Relaxed structures: P63/mmc Hf3Al3C5(0001) on I-42d MgSiAs2(100)

13 cells of Hf3Al3C5(0001) on 2 of MgSiAs2(100), with [2-750] along [010]; the film is strained by +3.2% and −1.2% in the plane and −0.4% along its normal. The learned potential PET-MAD placed the film on the substrate, for up to three pairs of terminations. DFT then relaxed up to 6 Å on each side of the interface, with the rest of the substrate held and the rest of the film rigid, and the same atoms of each slab alone.

The interface (39 Al, 64 As, 65 C, 39 Hf, 32 Mg and 32 Si atoms), relaxed in r2SCAN+rVV10:
271
Lattice="-11.8016 0 0 -5.9008 -10.6697 0 0 0 50.4" pbc="T T F"
Si -12.526 -4.29 6.843
Si -6.625 -4.29 6.843
As -15.646 -9.112 8.326
As -9.745 -9.112 8.326
As -12.595 -6.031 8.335
As -6.694 -6.031 8.335
Mg -11.393 -0.286 8.444
Mg -5.493 -0.286 8.444
As -10.845 -4.222 8.553
As -4.944 -4.222 8.553
As -7.612 -1.64 8.628
As -1.711 -1.64 8.628
Si -14.75 -10.617 9.879
Si -8.849 -10.617 9.879
Mg -11.616 -8.06 9.875
Mg -5.715 -8.06 9.875
Mg -14.696 -5.394 9.875
Mg -8.795 -5.394 9.875
Si -11.929 -2.713 10.066
Si -6.028 -2.713 10.066
As -10.355 -1.327 11.182
As -4.454 -1.327 11.182
As -13.451 -9.322 11.402
As -7.55 -9.322 11.402
As -13.145 -4.052 11.517
As -7.244 -4.052 11.517
As -10.311 -6.659 11.638
As -4.41 -6.659 11.638
Si -14.752 -8.002 12.912
Si -8.851 -8.002 12.912
Si -11.802 -5.335 12.912
Si -5.901 -5.335 12.912
Mg -8.851 -2.667 12.912
Mg -2.95 -2.667 12.912
Mg -5.901 0 12.912
Mg 0 0 12.912
As -13.277 -6.669 14.174
As -7.376 -6.669 14.174
As -16.015 -9.336 14.387
As -10.114 -9.336 14.387
As -10.539 -4.001 14.387
As -4.638 -4.001 14.387
As -7.376 -1.334 14.6
As -1.475 -1.334 14.6
Mg -11.802 -8.002 15.862
Mg -5.901 -8.002 15.862
Mg -8.851 -5.335 15.862
Mg -2.95 -5.335 15.862
Si -11.802 -2.667 15.862
Si -5.901 -2.667 15.862
Si -8.851 0 15.862
Si -2.95 0 15.862
As -10.326 -1.334 17.125
As -4.426 -1.334 17.125
As -13.49 -9.336 17.338
As -7.589 -9.336 17.338
As -13.064 -4.001 17.338
As -7.163 -4.001 17.338
As -10.326 -6.669 17.55
As -4.426 -6.669 17.55
Si -14.752 -8.002 18.813
Si -8.851 -8.002 18.813
Si -11.802 -5.335 18.813
Si -5.901 -5.335 18.813
Mg -8.851 -2.667 18.813
Mg -2.95 -2.667 18.813
Mg -5.901 0 18.813
Mg 0 0 18.813
As -13.277 -6.669 20.075
As -7.376 -6.669 20.075
As -16.015 -9.336 20.288
As -10.114 -9.336 20.288
As -10.539 -4.001 20.288
As -4.638 -4.001 20.288
As -7.376 -1.334 20.501
As -1.475 -1.334 20.501
Mg -11.802 -8.002 21.763
Mg -5.901 -8.002 21.763
Mg -8.851 -5.335 21.763
Mg -2.95 -5.335 21.763
Si -11.802 -2.667 21.763
Si -5.901 -2.667 21.763
Si -8.851 0 21.763
Si -2.95 0 21.763
As -10.326 -1.334 23.026
As -4.426 -1.334 23.026
As -13.49 -9.336 23.238
As -7.589 -9.336 23.238
As -13.064 -4.001 23.238
As -7.163 -4.001 23.238
As -10.326 -6.669 23.451
As -4.426 -6.669 23.451
Si -14.752 -8.002 24.714
Si -8.851 -8.002 24.714
Si -11.802 -5.335 24.714
Si -5.901 -5.335 24.714
Mg -8.851 -2.667 24.714
Mg -2.95 -2.667 24.714
Mg -5.901 0 24.714
Mg 0 0 24.714
As -13.202 -6.773 25.971
As -7.484 -6.566 26.008
As -16.014 -9.326 26.189
As -10.165 -9.299 26.207
As -10.595 -3.967 26.227
As -4.499 -4.089 26.257
As -7.366 -1.405 26.258
As -1.557 -1.183 26.34
Si -5.906 -2.679 27.54
Si -8.863 -0.12 27.52
Mg -6.016 -8.007 27.602
Si -11.893 -2.498 27.563
Si -8.905 -10.618 27.697
Mg -11.676 -7.924 27.893
Mg -9.199 -5.432 27.937
Mg -14.337 -5.62 27.952
As -10.451 -1.216 28.946
As -4.654 -1.128 28.942
As -13.359 -9.752 29.109
As -6.921 -4.18 29.081
As -7.819 -9.138 29.193
As -4.647 -6.595 29.268
As -11.891 -5.442 29.298
As -13.241 -3.355 29.332
Mg -4.238 -3.687 29.491
Si -9.581 -7.511 29.583
Mg -7.989 -1.937 29.603
Si -15.281 -8.592 29.889
Al -16.326 -10.134 31.574
Al -7.717 -9.483 31.639
Al -10.846 -8.555 31.603
Al -5.411 -6.96 31.646
Al -8.689 -6.249 31.604
Al -6.452 -3.769 31.579
Al -12.756 -2.148 31.626
Al -4.12 -1.226 31.561
Al -11.833 -5.409 31.698
Al -9.656 -2.88 31.725
Al -7.271 -0.21 31.665
Al -14.082 -7.772 31.766
Al -3.131 -4.645 31.83
C -4.544 -3.212 32.136
C -7.767 -2.219 32.088
C -2.294 -0.742 32.336
C -11.338 -10.509 32.363
C -5.919 -8.876 32.428
C -6.853 -5.649 32.384
C -9.996 -4.799 32.408
C -10.956 -1.498 32.38
C -12.249 -7.294 32.499
C -13.179 -4.029 32.535
C -14.537 -9.728 32.606
C -9.075 -8.143 32.586
C -3.635 -6.44 32.585
Hf -9.561 -10.002 33.888
Hf -12.743 -9.179 33.946
Hf -7.305 -7.593 33.901
Hf -10.47 -6.79 33.943
Hf -5.05 -5.144 33.947
Hf -8.232 -4.359 33.928
Hf -11.401 -3.491 33.948
Hf -2.74 -2.641 33.921
Hf -5.943 -1.779 33.882
Hf -9.135 -0.943 33.895
Hf -0.482 -0.185 33.875
Hf -15.916 -8.387 33.954
Hf -13.644 -5.934 34.006
C -6.389 -3.707 35.101
C -9.551 -2.912 35.142
C -12.75 -2.084 35.15
C -4.14 -1.282 35.121
C -16.374 -10.312 35.163
C -7.738 -9.498 35.167
C -10.909 -8.665 35.189
C -14.093 -7.842 35.211
C -5.485 -7.003 35.179
C -8.645 -6.178 35.162
C -11.817 -5.371 35.194
C -3.222 -4.537 35.183
C -7.273 -0.477 35.151
Hf -11.38 -10.579 36.52
Hf -14.56 -9.758 36.544
Hf -5.935 -8.943 36.521
Hf -9.103 -8.134 36.543
Hf -6.841 -5.667 36.541
Hf -10.018 -4.835 36.541
Hf -13.202 -4.005 36.547
Hf -4.572 -3.184 36.516
Hf -7.754 -2.363 36.505
Hf -10.929 -1.543 36.522
Hf -2.296 -0.717 36.514
Hf -12.278 -7.303 36.55
Hf -3.665 -6.476 36.551
C -9.563 -10.034 37.859
C -12.74 -9.213 37.859
C -15.918 -8.393 37.859
C -7.293 -7.572 37.859
C -10.471 -6.751 37.859
C -13.648 -5.931 37.859
C -5.024 -5.11 37.859
C -8.201 -4.289 37.859
C -11.378 -3.468 37.859
C -2.754 -2.647 37.859
C -5.931 -1.827 37.859
C -9.109 -1.006 37.859
C -0.485 -0.185 37.859
Hf -16.362 -10.299 39.145
Hf -7.738 -9.478 39.145
Hf -10.915 -8.658 39.145
Hf -14.093 -7.837 39.145
Hf -5.469 -7.016 39.145
Hf -8.646 -6.196 39.145
Hf -11.823 -5.375 39.145
Hf -3.199 -4.554 39.145
Hf -6.376 -3.733 39.145
Hf -9.554 -2.913 39.145
Hf -12.731 -2.092 39.145
Hf -4.107 -1.271 39.145
Hf -7.284 -0.45 39.145
C -11.382 -10.591 40.526
C -14.559 -9.771 40.526
C -5.935 -8.95 40.526
C -9.112 -8.129 40.526
C -12.289 -7.308 40.526
C -3.665 -6.488 40.526
C -6.843 -5.667 40.526
C -10.02 -4.846 40.526
C -13.197 -4.025 40.526
C -4.573 -3.205 40.526
C -7.75 -2.384 40.526
C -10.928 -1.563 40.526
C -2.303 -0.742 40.526
Al -9.564 -10.046 41.427
Al -12.742 -9.225 41.427
Al -15.919 -8.404 41.427
Al -7.295 -7.583 41.427
Al -10.472 -6.763 41.427
Al -13.65 -5.942 41.427
Al -5.025 -5.121 41.427
Al -8.203 -4.301 41.427
Al -11.38 -3.48 41.427
Al -2.756 -2.659 41.427
Al -5.933 -1.838 41.427
Al -9.111 -1.018 41.427
Al -0.486 -0.197 41.427
C -9.561 -10.037 43.389
C -12.739 -9.216 43.389
C -15.916 -8.395 43.389
C -7.292 -7.575 43.389
C -10.469 -6.754 43.389
C -13.646 -5.933 43.389
C -5.022 -5.112 43.389
C -8.199 -4.292 43.389
C -11.377 -3.471 43.389
C -2.752 -2.65 43.389
C -5.93 -1.829 43.389
C -9.107 -1.008 43.389
C -0.483 -0.188 43.389
Al -11.4 -10.609 43.595
Al -14.578 -9.789 43.595
Al -5.953 -8.968 43.595
Al -9.131 -8.147 43.595
Al -12.308 -7.326 43.595
Al -3.684 -6.506 43.595
Al -6.861 -5.685 43.595
Al -10.039 -4.864 43.595
Al -13.216 -4.043 43.595
Al -4.592 -3.223 43.595
Al -7.769 -2.402 43.595
Al -10.946 -1.581 43.595
Al -2.322 -0.76 43.595

The strained slab of P63/mmc Hf3Al3C5(0001) alone (39 Al, 65 C and 39 Hf atoms), relaxed in r2SCAN+rVV10:
143
Lattice="-11.8016 0 0 -5.9008 -10.6697 0 0 0 25.6" pbc="T T F"
Al -16.366 -10.277 6.862
Al -7.742 -9.456 6.862
Al -10.919 -8.636 6.861
Al -14.096 -7.815 6.862
Al -5.473 -6.994 6.862
Al -8.65 -6.173 6.861
Al -11.826 -5.353 6.862
Al -3.203 -4.532 6.862
Al -6.38 -3.711 6.861
Al -9.557 -2.891 6.861
Al -12.735 -2.069 6.862
Al -4.111 -1.249 6.861
Al -7.288 -0.428 6.861
C -11.362 -10.539 7.436
C -14.539 -9.718 7.435
C -5.915 -8.897 7.434
C -9.092 -8.076 7.435
C -12.269 -7.256 7.434
C -3.645 -6.435 7.434
C -6.822 -5.614 7.435
C -10 -4.793 7.436
C -13.177 -3.973 7.433
C -4.553 -3.152 7.435
C -7.73 -2.331 7.436
C -10.907 -1.511 7.434
C -2.284 -0.69 7.434
Hf -9.579 -10.034 9.084
Hf -12.756 -9.214 9.084
Hf -15.933 -8.392 9.084
Hf -7.309 -7.571 9.084
Hf -10.486 -6.751 9.084
Hf -13.664 -5.93 9.084
Hf -5.04 -5.109 9.084
Hf -8.217 -4.288 9.084
Hf -11.394 -3.468 9.084
Hf -2.77 -2.647 9.084
Hf -5.948 -1.826 9.084
Hf -9.124 -1.006 9.084
Hf -0.5 -0.184 9.084
C -16.376 -10.295 10.263
C -7.752 -9.474 10.263
C -10.929 -8.653 10.263
C -14.107 -7.832 10.263
C -5.482 -7.012 10.263
C -8.659 -6.191 10.263
C -11.837 -5.37 10.263
C -3.213 -4.55 10.263
C -6.39 -3.729 10.263
C -9.568 -2.908 10.263
C -12.745 -2.087 10.263
C -4.12 -1.267 10.263
C -7.298 -0.446 10.263
Hf -11.384 -10.57 11.641
Hf -14.561 -9.75 11.641
Hf -5.937 -8.929 11.641
Hf -9.115 -8.108 11.641
Hf -12.292 -7.288 11.641
Hf -3.668 -6.466 11.641
Hf -6.845 -5.646 11.641
Hf -10.022 -4.825 11.641
Hf -13.2 -4.004 11.641
Hf -4.576 -3.183 11.641
Hf -7.753 -2.363 11.641
Hf -10.93 -1.542 11.641
Hf -2.306 -0.721 11.641
C -9.568 -10.029 12.965
C -12.745 -9.208 12.965
C -15.923 -8.388 12.965
C -7.299 -7.567 12.965
C -10.476 -6.746 12.965
C -13.653 -5.925 12.965
C -5.029 -5.105 12.965
C -8.206 -4.284 12.965
C -11.384 -3.463 12.965
C -2.76 -2.642 12.965
C -5.937 -1.822 12.965
C -9.114 -1.001 12.965
C -0.49 -0.18 12.965
Hf -16.368 -10.294 14.251
Hf -7.743 -9.473 14.251
Hf -10.921 -8.652 14.251
Hf -14.098 -7.832 14.251
Hf -5.474 -7.011 14.251
Hf -8.651 -6.19 14.251
Hf -11.829 -5.37 14.251
Hf -3.204 -4.549 14.251
Hf -6.382 -3.728 14.251
Hf -9.559 -2.907 14.251
Hf -12.736 -2.087 14.251
Hf -4.112 -1.266 14.251
Hf -7.29 -0.445 14.251
C -11.387 -10.586 15.632
C -14.564 -9.765 15.632
C -5.94 -8.945 15.632
C -9.117 -8.124 15.632
C -12.295 -7.303 15.632
C -3.67 -6.482 15.632
C -6.848 -5.662 15.632
C -10.025 -4.841 15.632
C -13.202 -4.02 15.632
C -4.578 -3.199 15.632
C -7.756 -2.379 15.632
C -10.933 -1.558 15.632
C -2.309 -0.737 15.632
Al -9.57 -10.04 16.533
Al -12.747 -9.22 16.533
Al -15.924 -8.399 16.533
Al -7.3 -7.578 16.533
Al -10.477 -6.758 16.533
Al -13.655 -5.937 16.533
Al -5.031 -5.116 16.533
Al -8.208 -4.295 16.533
Al -11.385 -3.475 16.533
Al -2.761 -2.654 16.533
Al -5.938 -1.833 16.533
Al -9.116 -1.012 16.533
Al -0.491 -0.192 16.533
C -9.566 -10.031 18.495
C -12.744 -9.211 18.495
C -15.921 -8.39 18.495
C -7.297 -7.569 18.495
C -10.474 -6.749 18.495
C -13.652 -5.928 18.495
C -5.027 -5.107 18.495
C -8.205 -4.286 18.495
C -11.382 -3.466 18.495
C -2.758 -2.645 18.495
C -5.935 -1.824 18.495
C -9.113 -1.003 18.495
C -0.488 -0.183 18.495
Al -11.405 -10.604 18.701
Al -14.583 -9.783 18.701
Al -5.959 -8.963 18.701
Al -9.136 -8.142 18.701
Al -12.313 -7.321 18.701
Al -3.689 -6.5 18.701
Al -6.866 -5.68 18.701
Al -10.044 -4.859 18.701
Al -13.221 -4.038 18.701
Al -4.597 -3.217 18.701
Al -7.774 -2.397 18.701
Al -10.952 -1.576 18.701
Al -2.327 -0.755 18.701

The interface (39 Al, 64 As, 65 C, 39 Hf, 32 Mg and 32 Si atoms), relaxed in r2SCAN+rVV10:
271
Lattice="-11.8016 0 0 -5.9008 -10.6697 0 0 0 50.4" pbc="T T F"
As -10.023 -3.092 6.696
As -4.122 -3.092 6.696
As -8.027 -1.505 6.95
As -2.126 -1.505 6.95
Si -15.15 -10.625 8.319
Si -9.249 -10.625 8.319
Si -11.822 -2.456 8.264
Si -5.922 -2.456 8.264
Mg -9.239 -4.81 8.456
Mg -3.338 -4.81 8.456
Mg -11.201 -8.868 8.637
Mg -5.3 -8.868 8.637
As -13.579 -9.343 9.608
As -7.679 -9.343 9.608
As -12.978 -4.078 9.605
As -7.077 -4.078 9.605
As -10.547 -1.243 9.828
As -4.646 -1.243 9.828
As -10.339 -6.702 9.894
As -4.439 -6.702 9.894
Si -14.719 -7.994 11.181
Si -8.818 -7.994 11.181
Si -11.809 -5.349 11.199
Si -5.909 -5.349 11.199
Mg -8.806 -2.692 11.185
Mg -2.905 -2.692 11.185
Mg -11.986 -10.506 11.35
Mg -6.085 -10.506 11.35
As -13.277 -6.669 12.473
As -7.376 -6.669 12.473
As -16.015 -9.336 12.686
As -10.114 -9.336 12.686
As -10.539 -4.001 12.686
As -4.638 -4.001 12.686
As -7.376 -1.334 12.899
As -1.475 -1.334 12.899
Mg -11.802 -8.002 14.161
Mg -5.901 -8.002 14.161
Mg -8.851 -5.335 14.161
Mg -2.95 -5.335 14.161
Si -11.802 -2.667 14.161
Si -5.901 -2.667 14.161
Si -8.851 0 14.161
Si -2.95 0 14.161
As -10.326 -1.334 15.424
As -4.426 -1.334 15.424
As -13.49 -9.336 15.637
As -7.589 -9.336 15.637
As -13.064 -4.001 15.637
As -7.163 -4.001 15.637
As -10.326 -6.669 15.849
As -4.426 -6.669 15.849
Si -14.752 -8.002 17.112
Si -8.851 -8.002 17.112
Si -11.802 -5.335 17.112
Si -5.901 -5.335 17.112
Mg -8.851 -2.667 17.112
Mg -2.95 -2.667 17.112
Mg -5.901 0 17.112
Mg 0 0 17.112
As -13.277 -6.669 18.374
As -7.376 -6.669 18.374
As -16.015 -9.336 18.587
As -10.114 -9.336 18.587
As -10.539 -4.001 18.587
As -4.638 -4.001 18.587
As -7.376 -1.334 18.8
As -1.475 -1.334 18.8
Mg -11.802 -8.002 20.062
Mg -5.901 -8.002 20.062
Mg -8.851 -5.335 20.062
Mg -2.95 -5.335 20.062
Si -11.802 -2.667 20.062
Si -5.901 -2.667 20.062
Si -8.851 0 20.062
Si -2.95 0 20.062
As -10.326 -1.334 21.325
As -4.426 -1.334 21.325
As -13.49 -9.336 21.537
As -7.589 -9.336 21.537
As -13.064 -4.001 21.537
As -7.163 -4.001 21.537
As -10.326 -6.669 21.75
As -4.426 -6.669 21.75
Si -14.752 -8.002 23.013
Si -8.851 -8.002 23.013
Si -11.802 -5.335 23.013
Si -5.901 -5.335 23.013
Mg -8.851 -2.667 23.013
Mg -2.95 -2.667 23.013
Mg -5.901 0 23.013
Mg 0 0 23.013
As -13.277 -6.669 24.275
As -7.376 -6.669 24.275
As -16.015 -9.336 24.488
As -10.114 -9.336 24.488
As -10.539 -4.001 24.488
As -4.638 -4.001 24.488
As -7.321 -1.379 24.629
As -1.461 -1.418 24.756
Si -8.832 -0.078 25.831
Mg -5.915 -8.016 25.938
Mg -14.55 -5.114 25.927
Mg -11.825 -8.035 25.962
Mg -8.729 -5.15 26.001
Si -11.76 -2.748 26.023
Si -5.867 -2.628 25.975
Si -2.936 -0.025 25.975
As -10.184 -1.462 27.142
As -13.574 -9.437 27.345
As -4.489 -6.362 27.322
As -4.405 -1.345 27.311
As -7.408 -9.547 27.448
As -10.317 -6.586 27.508
As -7.121 -3.756 27.602
As -12.893 -4.009 27.689
Si -15.101 -8.014 28.433
Si -8.76 -7.972 28.567
Si -5.593 -4.998 28.949
Mg -11.787 -0.637 28.967
Mg -6.211 -0.248 28.962
Mg -2.997 -2.861 29.065
Si -11.713 -5.58 29.157
Mg -8.693 -2.233 29.209
As -13.432 -7.16 29.807
As -16.582 -9.116 29.852
As -7.337 -6.361 29.884
As -10.105 -9.29 30.02
Al -7.125 -1.344 31.634
Al -5.807 -7.293 31.698
Al -11.242 -5.45 31.742
Al -4.866 -3.903 31.699
Al -1.757 -2.976 31.698
Al -10.39 -2.182 31.677
Al -15.326 -9.559 31.834
Al -12.15 -8.654 31.753
Al -8.047 -4.793 31.778
Al -3.913 -0.483 31.827
Al -6.668 -10.39 31.898
Al -8.999 -7.995 31.885
Al -14.401 -6.303 31.853
C -5.283 -1.927 32.44
C -13.483 -10.089 32.516
C -11.715 -3.549 32.543
C -8.502 -2.793 32.468
C -7.172 -8.544 32.621
C -9.449 -6.063 32.578
C -6.23 -5.212 32.61
C -3.073 -4.406 32.568
C -2.135 -1.055 32.602
C -15.774 -7.638 32.668
C -12.561 -6.803 32.696
C -10.783 -0.28 32.671
C -10.358 -9.3 32.833
Hf -11.717 -10.623 34.031
Hf -4.466 -5.746 34.027
Hf -13.062 -4.91 34.035
Hf -9.903 -4.087 34.013
Hf -6.715 -3.271 33.99
Hf -3.538 -2.469 34.041
Hf -8.99 -0.825 33.997
Hf -8.546 -9.835 34.122
Hf -5.342 -9.024 34.099
Hf -13.983 -8.162 34.075
Hf -10.808 -7.383 34.083
Hf -7.61 -6.547 34.075
Hf -12.159 -1.648 34.055
C -15.325 -9.573 35.317
C -12.171 -8.749 35.342
C -8.966 -7.915 35.342
C -5.804 -7.103 35.32
C -14.422 -6.28 35.327
C -11.239 -5.441 35.331
C -8.063 -4.641 35.287
C -4.895 -3.81 35.296
C -1.725 -3.005 35.299
C -10.326 -2.195 35.291
C -7.16 -1.377 35.278
C -3.991 -0.563 35.328
C -6.698 -10.396 35.354
Hf -5.347 -1.906 36.648
Hf -13.521 -10.116 36.657
Hf -10.35 -9.294 36.695
Hf -7.16 -8.469 36.685
Hf -15.779 -7.643 36.681
Hf -12.606 -6.821 36.674
Hf -9.432 -5.998 36.665
Hf -6.255 -5.173 36.666
Hf -3.079 -4.37 36.664
Hf -11.694 -3.555 36.665
Hf -8.522 -2.724 36.651
Hf -2.171 -1.089 36.673
Hf -10.79 -0.271 36.67
C -11.705 -10.655 38.003
C -8.528 -9.834 38.003
C -5.351 -9.013 38.003
C -13.975 -8.192 38.003
C -10.797 -7.372 38.003
C -7.62 -6.551 38.003
C -4.443 -5.73 38.003
C -13.067 -4.909 38.003
C -9.89 -4.089 38.003
C -6.712 -3.268 38.003
C -3.535 -2.447 38.003
C -12.159 -1.626 38.003
C -8.982 -0.806 38.003
Hf -6.703 -10.39 39.289
Hf -15.328 -9.569 39.289
Hf -12.15 -8.748 39.289
Hf -8.973 -7.927 39.289
Hf -5.795 -7.107 39.289
Hf -14.42 -6.286 39.289
Hf -11.242 -5.465 39.289
Hf -8.065 -4.644 39.289
Hf -4.888 -3.824 39.289
Hf -1.71 -3.003 39.289
Hf -10.335 -2.182 39.289
Hf -7.157 -1.361 39.289
Hf -3.98 -0.541 39.289
C -13.524 -10.098 40.671
C -10.347 -9.277 40.671
C -7.169 -8.456 40.671
C -15.794 -7.635 40.671
C -12.616 -6.814 40.671
C -9.439 -5.994 40.671
C -6.262 -5.173 40.671
C -3.084 -4.352 40.671
C -11.709 -3.532 40.671
C -8.531 -2.711 40.671
C -5.354 -1.89 40.671
C -2.176 -1.069 40.671
C -10.801 -0.249 40.671
Al -11.707 -10.643 41.572
Al -8.53 -9.822 41.572
Al -5.352 -9.002 41.572
Al -13.977 -8.181 41.572
Al -10.799 -7.36 41.572
Al -7.622 -6.539 41.572
Al -4.444 -5.719 41.572
Al -13.069 -4.898 41.572
Al -9.891 -4.077 41.572
Al -6.714 -3.256 41.572
Al -3.537 -2.436 41.572
Al -12.161 -1.615 41.572
Al -8.983 -0.794 41.572
C -11.704 -10.652 43.533
C -8.526 -9.831 43.533
C -5.349 -9.011 43.533
C -13.973 -8.19 43.533
C -10.796 -7.369 43.533
C -7.619 -6.548 43.533
C -4.441 -5.728 43.533
C -13.065 -4.907 43.533
C -9.888 -4.086 43.533
C -6.711 -3.265 43.533
C -3.533 -2.445 43.533
C -12.158 -1.624 43.533
C -8.98 -0.803 43.533
Al -13.543 -10.079 43.739
Al -10.365 -9.259 43.739
Al -7.188 -8.438 43.739
Al -15.812 -7.617 43.739
Al -12.635 -6.796 43.739
Al -9.457 -5.976 43.739
Al -6.28 -5.155 43.739
Al -3.103 -4.334 43.739
Al -11.727 -3.514 43.739
Al -8.55 -2.693 43.739
Al -5.372 -1.872 43.739
Al -2.195 -1.051 43.739
Al -10.819 -0.231 43.739
